Relaxed point defects in Ca9Ge2S8 (Cm)

Each is one defect in a periodic cell, named by the atoms that it adds and removes. Nearby atoms may have rearranged, and its site needn't be the most stable one. Unless it was free, the lattice is the bulk crystal's, which may come from another functional.

One S vacancy (Ca36Ge8S31), relaxed in r2SCAN:
75
Lattice="0 -11.4949 0 11.7451 2.8737 0.1702 17.4619 0 13.5501" pbc="T T T"
Ge 11.378 -7.348 0.214
Ge 11.753 -1.416 0.365
Ge 1.783 0.15 0.591
Ca 2.723 -8.531 0.807
Ca 2.655 -2.705 0.809
Ge 2.041 -5.629 0.877
S 5.451 -8.611 1.515
Ca 5.586 -5.732 1.541
S 5.432 -2.85 1.516
Ca 5.658 0.016 1.533
Ca 8.321 -2.89 2.044
Ca 8.397 -8.65 2.066
S 8.328 -5.745 2.208
S 8.346 -0.051 2.22
Ge 11.435 -8.854 2.289
Ge 11.559 -2.996 2.358
Ca 11.188 -5.901 2.931
Ca 11.174 -0.095 3.063
S 13.952 -5.743 3.804
Ca 13.965 -8.613 3.893
S 13.965 0.008 3.863
Ca 14.07 -2.865 4.03
S 16.712 -8.631 4.467
Ca 16.702 -5.764 4.464
S 16.76 -2.874 4.51
Ca 16.703 0.005 4.495
S 7.797 -8.645 4.907
Ca 7.76 -5.761 4.989
S 7.792 -2.891 4.952
Ca 7.737 -0.027 4.997
Ca 10.523 -8.636 5.746
S 10.502 -5.756 5.716
Ca 10.5 -2.907 5.83
S 10.491 -0.04 5.771
S 13.246 -8.64 6.579
Ca 13.253 -5.773 6.554
S 13.23 -2.886 6.624
Ca 13.264 -0.004 6.598
S 16.007 -5.771 7.217
Ca 16.026 -8.641 7.303
Ca 16.042 -2.901 7.321
S 16.047 -0.025 7.332
Ca 18.802 -5.792 7.825
Ca 18.805 -0.02 7.897
S 18.782 -8.697 7.952
S 18.793 -2.86 7.957
Ca 21.52 -8.632 8.731
S 21.554 -5.772 8.655
Ca 21.531 -2.914 8.719
S 21.521 -0.027 8.712
Ca 12.525 -8.645 9.345
S 12.518 -5.773 9.282
S 12.52 -0.026 9.309
Ca 12.551 -2.902 9.373
S 15.312 -2.922 10.044
S 15.31 -8.667 10.061
Ca 15.325 -5.79 10.081
Ca 15.303 -0.047 10.197
S 18.131 -5.833 10.4
Ca 18.061 -8.609 10.825
Ca 18.07 -3.11 10.753
Ca 20.711 -5.773 11.412
Ca 20.866 -0.011 11.449
S 20.784 -8.627 11.51
S 20.792 -2.913 11.499
Ge 17.927 -0.366 11.91
Ca 23.476 -8.623 12.241
Ca 23.49 -2.894 12.232
S 23.45 -5.757 12.29
S 23.525 -0.013 12.301
S 26.047 -8.64 12.91
S 26.095 -2.883 12.873
Ca 26.292 -5.728 12.959
Ca 26.448 0.025 12.983
Ge 17.489 -6.751 13.354
